Relaxed structures: R-3m YOF(0001) on P-3m1 ZrSe2(0001)

1 cell of YOF(0001) on 1 of ZrSe2(0001), with [2-1-10] along [11-20]; the film is strained by +0.3% and +0.3% in the plane and −0.2% along its normal. The learned potential PET-MAD placed the film on the substrate, for up to three pairs of terminations. DFT then relaxed up to 6 Å on each side of the interface, with the rest of the substrate held and the rest of the film rigid, and the same atoms of each slab alone.

The strained slab of R-3m YOF(0001) alone (6 F, 6 O and 6 Y atoms), relaxed in r2SCAN+rVV10:
18
Lattice="3.7959 0 0 -1.898 3.2873 0 0 0 30.72" pbc="T T F"
F 1.888 0.993 6.64
Y -0.011 2.088 7.697
O 1.887 3.184 8.26
O -0.011 2.088 9.944
Y 1.887 3.184 10.504
F 1.887 0.993 11.549
F 1.887 3.184 12.918
Y 1.888 0.992 13.96
O -0.01 2.088 14.511
O 1.888 0.992 16.23
Y -0.01 2.088 16.781
F 1.888 3.184 17.824
F -0.01 2.088 19.183
Y 1.887 3.183 20.237
O 1.888 0.993 20.797
O 1.888 3.185 22.481
Y 1.888 0.992 23.048
F -0.012 2.092 24.105
